Relaxed structures from a DFT study of an O vacancy holding one H in amorphous In-Ga oxide (In:Ga = 1:2)

They can include metastable forms and reference structures, such as a clean host or a free molecule. Learned potentials proposed many of the starting structures, and made any amorphous part.

A periodic cell (Ga48In24O108), relaxed in r2SCAN:
180
Lattice="13.0972 0 0 0 13.0972 0 0 0 13.0972" pbc="T T T"
O 0.999 5.925 0.097
O 3.176 9.084 0.32
O 8.325 10.839 0.384
Ga 10.196 11.222 0.406
Ga 13.03 1.726 0.505
O 0.621 10.43 0.594
O 11.113 12.806 0.687
Ga 2.677 3.194 0.807
Ga 8.729 6.111 0.825
O 3.97 6.027 0.93
In 4.555 0.127 0.955
O 5.756 11.504 0.96
O 12.461 7.953 1.106
Ga 11.144 4.211 1.164
O 7.006 5.54 1.218
O 6.325 1.411 1.413
O 11.576 2.471 1.429
O 0.701 0.456 1.547
O 3.14 1.568 1.503
O 9.173 7.749 1.617
O 9.4 4.601 1.677
Ga 0.218 6.488 1.739
In 10.003 1.158 1.91
In 1.917 9.273 2.095
Ga 7.031 10.771 2.069
In 12.755 11.834 2.077
O 12.455 4.947 2.28
O 2.519 4.165 2.394
O 1.803 7.162 2.427
O 6.836 8.926 2.386
O 10.903 10.799 2.381
In 11.064 8.67 2.48
O 3.337 12.251 2.516
Ga 3.193 5.92 2.552
Ga 2.14 0.54 2.795
Ga 7.749 4.748 2.785
O 8.322 11.764 3.012
Ga 6.755 1.918 3.1
O 3.659 9.466 3.211
O 8.645 2.03 3.287
Ga 8.238 8.051 3.303
O 11.194 0.179 3.448
O 6.385 3.72 3.42
O 0.612 10.297 3.358
O 4.532 6.282 3.733
O 11.942 7.196 3.69
O 5.916 11.099 3.737
O 8.347 6.135 3.796
In 5.235 8.276 3.76
Ga 4.096 11.175 3.802
Ga 10.057 11.747 3.942
Ga 2.083 3.398 4.05
Ga 12.75 4.543 4.045
O 0.697 12.885 4.015
O 0.221 2.747 4.088
O 9.637 9.05 4.052
O 2.738 1.635 4.196
O 6.209 0.824 4.419
Ga 7.183 12.284 4.512
Ga 12.443 1.136 4.562
O 1.312 5.114 4.627
O 7.062 7.969 4.839
Ga 1.099 11.264 4.863
In 5.31 4.703 5.044
Ga 9.069 1.546 5.104
O 8.977 12.835 5.143
O 10.787 2.248 5.175
O 3.436 3.808 5.3
Ga 11.255 6.79 5.308
O 2.93 11.375 5.254
O 11.614 4.961 5.399
O 10.963 11.208 5.572
Ga 7.961 6.494 5.724
Ga 3.599 1.838 5.807
O 4.932 9.09 5.79
O 7.144 4.857 6.003
O 2.163 7.817 6.119
O 9.651 7.079 6.166
In 10.045 9.332 6.157
O 6.579 12.16 6.243
In 2.511 5.664 6.292
O 12.74 0.555 6.371
O 7.83 1.994 6.398
Ga 10.979 3.553 6.421
Ga 6.652 9.043 6.435
O 0.584 10.475 6.434
O 4.552 6.074 6.463
O 12.015 8.047 6.498
O 8.13 10.127 6.501
O 4.239 0.271 6.618
Ga 6.149 0.853 6.646
Ga 0.62 8.664 6.584
O 5.228 2.568 6.695
Ga 11.277 12.509 6.885
Ga 3.65 8.606 6.973
Ga 3.282 11.882 7.054
O 2.308 2.176 7.19
O 9.505 4.255 7.235
O 7.212 7.482 7.316
Ga 7.698 3.628 7.359
Ga 0.996 0.981 7.647
O 10.335 0.839 7.667
Ga 7.393 11.457 7.732
O 12.054 3.149 7.86
O 3.507 10.252 7.95
O 1.759 12.442 7.961
O 1.537 5.09 8.098
In 5.627 6.263 8.303
O 10.112 9.238 8.266
In 3.974 2.778 8.409
O 11.687 5.835 8.368
O 6.332 10.007 8.361
O 6.592 0.117 8.458
O 3.778 7.568 8.489
O 0.722 8.697 8.51
O 11.814 11.78 8.498
Ga 9.815 5.407 8.624
Ga 12.957 4.561 8.676
O 7.393 5.07 8.7
In 0.542 10.871 8.773
Ga 11.504 1.633 8.919
O 7.754 2.658 9.006
O 4.323 4.744 8.979
In 11.684 7.895 8.984
O 8.716 11.788 9.021
In 8.612 0.819 9.07
In 8.203 8.412 9.053
O 0.202 1.367 9.293
Ga 4.858 10.511 9.418
O 9.712 6.992 9.582
O 4.113 12.294 9.565
Ga 2.659 4.987 9.683
O 6.599 7.37 9.845
In 2.328 8.203 9.816
In 10.425 10.778 9.785
O 4.958 1.898 9.918
Ga 5.691 0.174 10.204
O 2.52 3.197 10.182
Ga 7.778 4.038 10.22
O 10.29 1.449 10.26
O 9.621 4.51 10.303
O 12.042 9.588 10.31
O 0.004 4.062 10.475
O 1.522 11.121 10.613
O 1.9 6.272 10.688
O 4.192 9.229 10.678
O 8.703 9.612 10.758
Ga 2.769 12.455 10.83
Ga 0.858 2.282 10.93
O 5.944 11.295 10.919
O 7.474 0.47 10.984
O 12 6.874 11.07
Ga 5.536 7.9 11.141
O 2.307 1.032 11.349
Ga 10.299 5.971 11.279
Ga 3.847 2.174 11.381
In 7.942 11.528 11.366
O 4.558 6.432 11.559
O 10.066 12.001 11.58
O 1.375 8.614 11.662
O 6.93 3.775 11.841
Ga 13.072 5.418 11.766
O 12.433 1.343 11.914
Ga 10.624 0.724 11.961
O 5.084 0.858 12.141
O 8.916 6.718 12.237
In 12.401 8.758 12.239
Ga 1.92 10.309 12.371
O 6.394 8.739 12.525
O 3.287 11.648 12.472
In 7.132 1.766 12.61
O 11.357 5.004 12.64
O 4.016 3.517 12.669
In 2.749 7.029 12.656
In 8.55 8.785 12.74
In 4.916 10.262 12.66
O 1.106 3.005 12.922
In 5.472 5.063 12.897
O 10.612 9.494 13.03
O 9.203 1.448 13.074

A periodic cell (Ga48In24O108), relaxed in r2SCAN:
180
Lattice="13.0972 0 0 0 13.0972 0 0 0 13.0972" pbc="T T T"
O 10.639 9.42 0.026
O 1.067 5.956 0.085
O 3.187 9.094 0.324
O 8.341 10.77 0.379
Ga 10.204 11.187 0.417
Ga 13.085 1.714 0.486
O 0.618 10.462 0.53
O 11.111 12.797 0.676
Ga 2.712 3.221 0.793
O 4.012 5.987 0.829
O 5.792 11.552 0.922
In 4.603 0.181 0.978
Ga 11.265 4.206 1.109
O 6.895 5.562 1.089
Ga 8.74 5.947 1.057
O 12.689 8.05 1.18
O 6.331 1.489 1.424
O 11.662 2.449 1.42
O 0.738 0.422 1.51
O 3.14 1.584 1.476
O 9.592 4.508 1.644
O 9.178 7.703 1.663
Ga 0.311 6.481 1.759
In 10.022 1.241 1.908
Ga 7.069 10.804 2.011
In 1.879 9.252 2.068
In 12.743 11.847 2.055
O 12.628 4.887 2.222
O 6.85 8.97 2.331
O 2.645 4.176 2.407
In 11.071 8.658 2.406
O 10.906 10.804 2.368
Ga 3.316 5.93 2.486
O 1.915 7.138 2.465
O 3.362 12.279 2.489
Ga 2.143 0.543 2.766
Ga 6.472 5.436 2.857
O 8.321 11.773 3.002
Ga 6.768 2.056 3.105
O 3.618 9.492 3.222
O 8.63 1.979 3.303
Ga 8.241 8.136 3.297
O 0.612 10.313 3.33
O 11.197 0.186 3.429
O 6.04 3.748 3.474
O 4.881 6.331 3.46
O 7.937 6.222 3.643
O 11.9 7.105 3.566
O 5.897 11.1 3.72
In 5.292 8.461 3.771
Ga 4.072 11.21 3.79
Ga 10.062 11.748 3.931
Ga 2.095 3.409 4.034
Ga 12.769 4.544 4.011
O 9.678 9.087 4.023
O 0.703 12.894 4.004
O 0.243 2.745 4.103
O 2.76 1.635 4.157
O 6.234 0.877 4.409
Ga 7.18 12.316 4.469
Ga 12.443 1.133 4.551
O 1.327 5.139 4.585
Ga 1.082 11.265 4.85
O 7.099 8.165 4.867
Ga 9.066 1.542 5.093
O 8.986 12.826 5.148
O 10.794 2.23 5.182
Ga 11.23 6.766 5.206
O 2.915 11.406 5.248
O 3.326 3.757 5.402
In 5.33 4.322 5.398
O 11.641 4.952 5.376
Ga 7.874 6.535 5.646
O 10.971 11.199 5.558
Ga 3.512 1.747 5.813
O 4.921 9.11 5.821
O 7.221 4.839 6.03
O 9.602 7.061 5.997
O 2.147 7.809 6.099
In 10.074 9.305 6.144
O 6.608 12.143 6.213
In 2.506 5.663 6.272
O 12.725 0.526 6.359
O 7.824 2.025 6.385
Ga 11.012 3.55 6.401
O 4.578 6.023 6.368
O 11.99 8.04 6.354
O 0.592 10.453 6.419
Ga 0.581 8.639 6.549
Ga 6.644 9.089 6.506
O 4.257 0.241 6.624
Ga 6.179 0.84 6.607
O 8.187 10.098 6.63
O 5.189 2.537 6.681
Ga 11.251 12.496 6.872
Ga 3.612 8.617 6.958
Ga 3.267 11.864 7.06
O 2.282 2.094 7.214
O 9.586 4.269 7.286
O 7.197 7.463 7.295
Ga 7.808 3.638 7.402
O 10.327 0.821 7.684
Ga 0.948 0.929 7.654
Ga 7.404 11.469 7.741
O 12.074 3.131 7.852
O 3.453 10.231 7.962
O 1.746 12.412 7.966
O 1.565 5.06 8.065
In 5.635 6.254 8.277
O 10.183 9.165 8.277
O 6.287 10.034 8.33
O 6.623 0.117 8.438
In 3.924 2.725 8.424
O 11.759 5.848 8.39
O 3.763 7.523 8.436
O 0.685 8.655 8.484
O 11.798 11.747 8.475
Ga 13 4.532 8.655
O 7.372 5.038 8.726
Ga 9.936 5.372 8.698
In 0.525 10.84 8.761
Ga 11.498 1.625 8.927
O 4.323 4.718 8.902
O 7.851 2.639 9.018
In 8.265 8.352 9.042
In 8.637 0.777 9.118
In 11.724 7.875 9.103
O 8.706 11.744 9.075
O 0.19 1.34 9.298
Ga 4.841 10.514 9.406
O 4.128 12.297 9.534
O 9.742 6.948 9.648
Ga 2.679 4.981 9.65
O 6.61 7.382 9.814
In 2.332 8.191 9.776
In 10.436 10.746 9.788
O 4.983 1.876 9.899
Ga 5.718 0.154 10.204
O 2.547 3.188 10.154
Ga 7.83 4.021 10.226
O 10.318 1.399 10.289
O 9.669 4.479 10.35
O 0.054 4.048 10.446
O 12.084 9.622 10.357
O 1.868 6.25 10.647
O 4.18 9.223 10.644
O 1.536 11.109 10.578
O 8.733 9.533 10.785
Ga 2.773 12.447 10.792
Ga 0.866 2.273 10.919
O 5.949 11.277 10.899
O 7.488 0.425 11.002
O 12.023 6.913 11.118
Ga 5.541 7.928 11.098
O 2.32 1.022 11.313
Ga 3.868 2.139 11.369
Ga 10.329 5.923 11.397
O 4.525 6.454 11.44
In 7.953 11.458 11.369
O 1.42 8.613 11.63
O 10.079 11.942 11.598
Ga 0.075 5.448 11.715
O 6.934 3.736 11.802
O 12.475 1.317 11.905
Ga 10.664 0.674 11.99
O 5.108 0.85 12.137
In 12.457 8.794 12.286
Ga 1.941 10.32 12.339
O 8.945 6.59 12.4
O 3.303 11.642 12.429
O 6.383 8.737 12.504
In 7.171 1.752 12.621
O 4.024 3.503 12.618
O 11.517 4.95 12.569
In 2.778 7.062 12.622
In 5.467 5.045 12.7
In 4.927 10.278 12.66
In 8.559 8.663 12.777
O 1.147 3.009 12.905
O 9.226 1.427 13.066

A periodic cell (Ga48HIn24O107, charge +1), relaxed in r2SCAN:
180
Lattice="13.0972 0 0 0 13.0972 0 0 0 13.0972" pbc="T T T"
O 1.017 5.995 0.115
O 10.608 9.396 0.055
O 3.171 9.08 0.291
O 8.312 10.764 0.359
Ga 10.177 11.188 0.409
Ga 13.034 1.773 0.503
O 0.603 10.483 0.483
O 11.09 12.794 0.679
Ga 2.699 3.223 0.771
O 3.955 5.977 0.806
O 5.764 11.553 0.839
In 4.566 0.174 0.952
Ga 8.704 6.013 1.089
Ga 11.186 4.228 1.212
O 6.868 5.639 1.173
O 12.707 8.108 1.198
O 6.314 1.482 1.444
O 3.112 1.584 1.448
O 11.59 2.464 1.446
O 0.681 0.472 1.521
O 9.565 4.654 1.832
Ga 0.228 6.504 1.822
O 9.089 7.747 1.769
In 9.994 1.193 1.922
In 1.811 9.246 2.013
Ga 7.004 10.856 1.979
In 12.725 11.864 2.039
O 12.636 4.849 2.244
O 2.64 4.149 2.399
In 11.029 8.691 2.37
O 6.764 9.011 2.391
O 10.879 10.808 2.353
O 3.292 12.267 2.412
Ga 3.209 5.927 2.452
O 1.845 7.148 2.504
Ga 2.11 0.548 2.739
Ga 6.344 5.524 2.905
O 8.303 11.766 2.96
Ga 6.777 2.079 3.105
O 3.555 9.526 3.16
O 8.634 1.988 3.321
O 0.55 10.299 3.298
O 11.199 0.158 3.429
O 4.745 6.379 3.433
O 11.834 7.085 3.445
Ga 8.198 8.314 3.366
O 6.064 3.796 3.479
O 5.837 11.223 3.639
In 5.186 8.454 3.692
Ga 4.016 11.239 3.725
O 7.473 6.63 3.946
Ga 10.064 11.711 3.929
Ga 2.144 3.356 4.028
Ga 12.806 4.441 4.017
O 0.699 12.866 3.996
O 2.803 1.582 4.137
O 0.285 2.672 4.089
O 9.655 9.199 4.082
Ga 7.185 12.334 4.422
O 6.275 0.913 4.455
Ga 12.448 1.091 4.551
O 1.352 5.075 4.59
H 7.203 9.001 4.835
Ga 1.046 11.223 4.824
Ga 9.083 1.518 5.105
Ga 11.261 6.716 5.118
O 8.998 12.801 5.103
O 10.809 2.215 5.194
O 2.884 11.356 5.205
O 11.655 4.913 5.346
O 3.355 3.683 5.41
In 5.367 4.207 5.442
O 10.984 11.208 5.583
O 4.941 8.941 5.725
Ga 3.543 1.671 5.804
Ga 7.96 6.327 5.765
O 9.626 7.029 5.904
O 7.325 4.632 5.976
O 2.152 7.749 6.069
O 12.024 8.011 6.198
In 10.201 9.296 6.179
O 6.723 12.024 6.184
In 2.533 5.603 6.269
O 4.613 5.922 6.344
O 12.736 0.519 6.365
Ga 11.029 3.532 6.419
Ga 6.653 9.126 6.442
O 0.583 10.407 6.404
O 4.313 0.134 6.53
O 7.887 1.916 6.47
Ga 0.596 8.59 6.531
Ga 6.214 0.755 6.592
O 5.213 2.452 6.705
Ga 3.608 8.579 6.906
Ga 11.275 12.499 6.896
O 7.107 7.39 7.031
O 8.294 9.844 7.021
Ga 3.247 11.825 7.003
O 2.329 2.024 7.211
O 9.606 4.267 7.314
Ga 7.845 3.555 7.448
O 10.344 0.819 7.697
Ga 0.957 0.911 7.661
Ga 7.403 11.438 7.797
O 12.087 3.129 7.874
O 3.402 10.183 7.896
O 1.75 12.387 7.928
O 1.583 5.032 8.074
In 5.626 6.247 8.239
O 6.153 10.066 8.19
O 10.414 9.161 8.285
O 6.627 0.074 8.419
In 3.932 2.712 8.421
O 11.784 5.849 8.42
O 3.771 7.49 8.381
O 0.681 8.614 8.466
O 11.838 11.776 8.505
Ga 13.019 4.525 8.685
O 7.354 5.028 8.705
Ga 9.965 5.376 8.724
In 0.546 10.809 8.719
Ga 11.516 1.612 8.948
O 4.344 4.697 8.901
In 8.361 8.453 8.905
In 8.646 0.771 9.113
O 7.844 2.629 9.079
O 8.731 11.738 9.089
In 11.787 7.843 9.206
O 0.21 1.336 9.308
Ga 4.788 10.512 9.355
O 4.103 12.294 9.5
O 9.717 6.971 9.617
O 6.633 7.537 9.613
Ga 2.704 4.966 9.656
In 2.354 8.173 9.742
In 10.492 10.757 9.809
O 4.985 1.852 9.893
Ga 5.71 0.129 10.189
O 2.548 3.175 10.151
Ga 7.802 4.046 10.242
O 10.317 1.395 10.295
O 9.644 4.504 10.375
O 12.115 9.619 10.418
O 0.048 4.05 10.482
O 1.539 11.104 10.536
O 1.942 6.257 10.647
O 4.189 9.202 10.595
O 8.76 9.545 10.733
O 5.951 11.261 10.827
Ga 2.754 12.454 10.764
Ga 0.867 2.267 10.936
O 7.478 0.417 10.99
Ga 5.609 7.931 11.004
O 11.992 6.873 11.182
O 2.319 1.022 11.331
In 7.95 11.459 11.34
Ga 3.872 2.137 11.361
Ga 10.301 5.921 11.435
O 4.625 6.462 11.422
O 1.418 8.607 11.589
O 10.077 11.938 11.608
O 6.943 3.761 11.842
Ga 0.008 5.37 11.821
O 12.455 1.339 11.921
Ga 10.65 0.682 12.001
O 5.11 0.851 12.134
In 12.471 8.805 12.319
Ga 1.932 10.315 12.293
O 8.931 6.619 12.441
O 6.402 8.738 12.445
O 3.298 11.632 12.385
In 7.148 1.738 12.621
O 4.022 3.507 12.608
O 11.433 4.92 12.641
In 2.765 7.054 12.572
In 4.905 10.253 12.597
In 5.463 5.056 12.729
In 8.552 8.692 12.722
O 1.115 3.047 12.902
O 9.201 1.422 13.078

A periodic cell (Ga48HIn24O107, charge +1), relaxed in HSE06:
180
Lattice="13.0972 0 0 0 13.0972 0 0 0 13.0972" pbc="T T T"
O 1.012 5.992 0.095
O 10.588 9.412 0.059
O 3.176 9.052 0.269
O 8.302 10.779 0.349
Ga 10.164 11.193 0.404
Ga 13.04 1.756 0.505
O 0.612 10.437 0.473
O 11.091 12.778 0.685
Ga 2.707 3.213 0.778
O 3.927 5.943 0.784
O 5.745 11.546 0.855
In 4.6 0.2 0.983
Ga 8.69 6.024 1.087
Ga 11.182 4.23 1.219
O 6.857 5.627 1.173
O 12.619 8.059 1.168
O 6.331 1.502 1.444
O 11.595 2.467 1.432
O 0.679 0.454 1.528
O 3.118 1.579 1.461
O 9.561 4.671 1.818
Ga 0.223 6.508 1.795
O 9.073 7.751 1.773
In 10.014 1.195 1.922
In 1.87 9.252 1.999
Ga 6.996 10.866 1.995
In 12.74 11.836 2.016
O 12.616 4.872 2.258
O 2.633 4.148 2.401
Ga 3.197 5.928 2.433
In 11.006 8.685 2.378
O 6.758 9.027 2.421
O 10.907 10.801 2.376
O 3.316 12.282 2.416
O 1.837 7.158 2.47
Ga 2.113 0.538 2.744
Ga 6.333 5.528 2.905
O 8.315 11.76 2.958
Ga 6.798 2.099 3.104
O 3.6 9.532 3.14
O 8.653 2.003 3.306
O 0.613 10.314 3.259
O 11.204 0.174 3.431
O 4.734 6.391 3.401
Ga 8.194 8.316 3.368
O 6.071 3.806 3.494
O 11.825 7.112 3.465
O 5.854 11.261 3.643
In 5.195 8.44 3.711
Ga 4.04 11.244 3.716
O 7.448 6.644 3.946
Ga 10.079 11.723 3.929
Ga 2.148 3.351 4.03
Ga 12.816 4.455 4.026
O 0.702 12.864 4.004
O 2.787 1.576 4.149
O 0.282 2.682 4.092
O 9.639 9.196 4.091
O 6.305 0.932 4.449
Ga 7.21 12.354 4.419
Ga 12.457 1.095 4.552
O 1.365 5.069 4.597
Ga 1.074 11.217 4.803
H 7.181 9.016 4.857
Ga 9.088 1.538 5.096
Ga 11.247 6.729 5.124
O 9.012 12.828 5.074
O 10.807 2.233 5.213
O 2.905 11.35 5.189
O 3.363 3.667 5.406
O 11.665 4.929 5.353
In 5.369 4.193 5.456
O 10.952 11.208 5.603
O 4.927 8.923 5.728
Ga 3.55 1.67 5.808
Ga 7.943 6.332 5.762
O 9.607 7.034 5.89
O 7.317 4.638 5.98
O 2.129 7.733 6.094
O 12.003 8.02 6.21
In 10.177 9.298 6.188
O 6.771 12.054 6.189
In 2.533 5.591 6.274
O 4.598 5.899 6.343
O 12.732 0.535 6.371
Ga 11.02 3.558 6.422
O 0.595 10.396 6.371
O 4.33 0.13 6.511
O 7.893 1.937 6.46
Ga 0.576 8.585 6.535
Ga 6.633 9.113 6.466
Ga 6.234 0.764 6.593
O 5.216 2.447 6.714
Ga 3.588 8.582 6.902
Ga 11.286 12.495 6.905
O 7.078 7.374 7.024
Ga 3.261 11.826 6.981
O 8.278 9.816 7.061
O 2.357 2.013 7.23
O 9.601 4.305 7.316
Ga 7.851 3.566 7.45
O 10.351 0.794 7.721
Ga 0.966 0.919 7.657
Ga 7.399 11.44 7.805
O 12.054 3.151 7.895
O 3.389 10.19 7.883
O 1.756 12.392 7.888
O 1.574 5.019 8.068
In 5.61 6.246 8.237
O 6.121 10.098 8.167
O 10.411 9.163 8.292
O 6.637 0.08 8.427
In 3.952 2.705 8.433
O 11.795 5.863 8.448
O 3.77 7.501 8.376
O 0.673 8.636 8.472
O 11.856 11.744 8.499
Ga 13.016 4.527 8.695
O 7.294 4.995 8.714
Ga 9.987 5.38 8.737
In 0.577 10.82 8.68
Ga 11.514 1.616 8.948
O 4.324 4.694 8.883
In 8.368 8.456 8.92
In 8.654 0.763 9.131
O 7.896 2.63 9.074
O 8.733 11.738 9.094
In 11.775 7.856 9.222
O 0.211 1.354 9.295
Ga 4.775 10.513 9.354
O 4.099 12.288 9.511
Ga 2.692 4.945 9.647
O 9.709 6.974 9.608
O 6.622 7.562 9.59
In 2.351 8.164 9.729
In 10.498 10.759 9.809
O 4.985 1.839 9.906
Ga 5.713 0.118 10.191
O 2.556 3.163 10.158
Ga 7.793 4.037 10.239
O 10.326 1.391 10.3
O 9.625 4.526 10.38
O 12.073 9.593 10.448
O 0.071 4.057 10.49
O 1.522 11.102 10.513
O 1.982 6.263 10.632
O 4.189 9.198 10.585
O 8.755 9.553 10.734
O 5.956 11.263 10.824
Ga 2.748 12.438 10.768
Ga 0.878 2.26 10.941
O 7.477 0.413 10.999
Ga 5.615 7.939 10.998
O 11.975 6.861 11.185
O 2.324 1.009 11.323
In 7.952 11.458 11.332
Ga 3.876 2.116 11.373
Ga 10.287 5.926 11.447
O 4.66 6.463 11.441
O 1.41 8.59 11.57
O 10.076 11.941 11.603
O 6.942 3.746 11.842
Ga 13.075 5.367 11.827
O 12.461 1.328 11.925
Ga 10.652 0.677 12.003
O 5.115 0.841 12.152
In 12.456 8.8 12.328
Ga 1.925 10.283 12.264
O 8.931 6.643 12.449
O 6.405 8.758 12.431
O 3.283 11.587 12.363
In 7.161 1.733 12.623
O 4.032 3.485 12.617
O 11.417 4.911 12.643
In 2.768 7.038 12.55
In 4.907 10.26 12.594
In 5.46 5.04 12.73
In 8.551 8.711 12.718
O 1.128 3.019 12.91
O 9.207 1.407 13.088

A periodic cell (Ga48In24O108), relaxed in HSE06:
180
Lattice="13.0972 0 0 0 13.0972 0 0 0 13.0972" pbc="T T T"
O 10.623 9.438 0.017
O 1.048 5.972 0.081
O 3.188 9.068 0.305
O 8.33 10.782 0.366
Ga 10.19 11.195 0.403
Ga 13.084 1.71 0.491
O 0.625 10.427 0.514
O 11.11 12.788 0.673
Ga 2.717 3.215 0.803
O 3.971 5.946 0.812
O 5.774 11.55 0.931
In 4.63 0.206 1.007
Ga 11.257 4.217 1.126
O 6.877 5.554 1.088
Ga 8.718 5.969 1.068
O 12.605 8.018 1.147
O 6.344 1.51 1.424
O 11.658 2.458 1.408
O 0.728 0.416 1.523
O 3.141 1.579 1.487
O 9.592 4.547 1.65
O 9.15 7.727 1.661
Ga 0.284 6.502 1.761
In 10.037 1.242 1.906
Ga 7.057 10.817 2.025
In 12.762 11.818 2.018
In 1.931 9.259 2.055
O 12.616 4.904 2.24
O 2.639 4.171 2.415
O 1.899 7.152 2.449
In 11.043 8.664 2.399
O 6.834 8.991 2.359
O 10.931 10.807 2.376
Ga 3.292 5.932 2.472
O 3.38 12.295 2.491
Ga 2.143 0.537 2.774
Ga 6.45 5.446 2.856
O 8.333 11.771 2.997
Ga 6.787 2.08 3.102
O 3.654 9.503 3.207
O 8.648 1.997 3.288
Ga 8.228 8.152 3.305
O 0.668 10.333 3.289
O 11.199 0.206 3.43
O 4.86 6.35 3.429
O 6.043 3.762 3.487
O 7.911 6.24 3.63
O 11.906 7.138 3.555
O 5.91 11.145 3.723
In 5.292 8.447 3.785
Ga 4.091 11.22 3.781
Ga 10.078 11.764 3.926
Ga 2.11 3.4 4.043
Ga 12.788 4.537 4.02
O 9.67 9.091 4.02
O 0.709 12.895 4.016
O 0.25 2.744 4.109
O 2.758 1.627 4.169
O 6.262 0.902 4.403
Ga 7.202 12.345 4.463
Ga 12.45 1.131 4.553
O 1.345 5.125 4.602
Ga 1.103 11.259 4.829
O 7.09 8.162 4.879
Ga 9.071 1.563 5.082
O 9.001 12.853 5.118
O 10.794 2.248 5.203
Ga 11.233 6.782 5.187
O 2.93 11.399 5.233
O 3.342 3.74 5.407
In 5.343 4.297 5.419
O 11.65 4.968 5.369
Ga 7.873 6.537 5.642
O 10.947 11.202 5.57
Ga 3.523 1.74 5.821
O 4.921 9.086 5.825
O 7.226 4.843 6.026
O 9.601 7.073 5.959
O 2.137 7.792 6.123
In 10.061 9.305 6.142
O 6.66 12.173 6.215
In 2.517 5.65 6.282
O 11.983 8.048 6.34
O 12.72 0.539 6.368
O 7.832 2.047 6.377
Ga 11.004 3.581 6.401
O 4.578 5.995 6.369
O 0.607 10.44 6.388
Ga 6.64 9.077 6.522
O 4.277 0.227 6.601
Ga 6.201 0.848 6.616
Ga 0.572 8.633 6.551
O 5.193 2.527 6.7
O 8.182 10.081 6.652
Ga 11.263 12.489 6.881
Ga 3.6 8.624 6.956
Ga 3.273 11.864 7.038
O 2.312 2.076 7.234
O 9.584 4.314 7.29
O 7.2 7.454 7.302
Ga 7.818 3.649 7.406
O 10.334 0.793 7.707
Ga 0.956 0.931 7.654
Ga 7.404 11.467 7.746
O 12.038 3.156 7.872
O 3.448 10.239 7.947
O 1.747 12.41 7.934
O 1.561 5.046 8.061
In 5.619 6.254 8.278
O 10.177 9.149 8.278
O 6.265 10.053 8.313
O 6.633 0.12 8.448
In 3.939 2.724 8.44
O 11.779 5.861 8.419
O 3.761 7.532 8.429
O 0.679 8.67 8.488
O 11.809 11.706 8.467
Ga 13.004 4.53 8.668
O 7.291 4.991 8.734
Ga 9.977 5.362 8.722
In 0.547 10.844 8.733
Ga 11.495 1.627 8.925
O 4.297 4.719 8.89
O 7.914 2.637 9.012
In 8.272 8.332 9.044
In 8.646 0.765 9.139
In 11.713 7.88 9.124
O 8.709 11.741 9.078
O 0.189 1.359 9.286
Ga 4.831 10.513 9.403
O 4.125 12.29 9.545
O 9.739 6.939 9.647
Ga 2.662 4.96 9.651
O 6.594 7.402 9.795
In 2.328 8.175 9.766
In 10.434 10.736 9.783
O 4.979 1.862 9.911
Ga 5.72 0.142 10.208
O 2.55 3.174 10.162
Ga 7.815 4.006 10.223
O 10.328 1.394 10.294
O 9.646 4.494 10.362
O 12.049 9.595 10.375
O 0.076 4.056 10.457
O 1.895 6.252 10.642
O 4.178 9.218 10.632
O 1.521 11.109 10.557
O 8.723 9.531 10.775
Ga 2.767 12.431 10.795
Ga 0.874 2.265 10.927
O 5.953 11.277 10.897
O 7.486 0.418 11.012
O 12.005 6.901 11.129
Ga 5.543 7.935 11.098
O 2.323 1.009 11.308
Ga 3.87 2.117 11.382
Ga 10.313 5.924 11.418
In 7.953 11.451 11.357
O 4.551 6.457 11.466
O 1.411 8.6 11.609
O 10.073 11.943 11.587
Ga 0.047 5.443 11.734
O 6.928 3.718 11.802
O 12.481 1.313 11.911
Ga 10.666 0.67 11.992
O 5.109 0.838 12.154
In 12.442 8.786 12.288
Ga 1.935 10.29 12.311
O 8.943 6.611 12.414
O 3.289 11.6 12.408
O 6.384 8.758 12.494
In 7.181 1.746 12.623
O 4.03 3.481 12.627
O 11.499 4.935 12.572
In 2.772 7.046 12.606
In 5.457 5.029 12.705
In 4.928 10.287 12.656
In 8.558 8.681 12.77
O 1.157 2.99 12.916
O 9.229 1.416 13.075
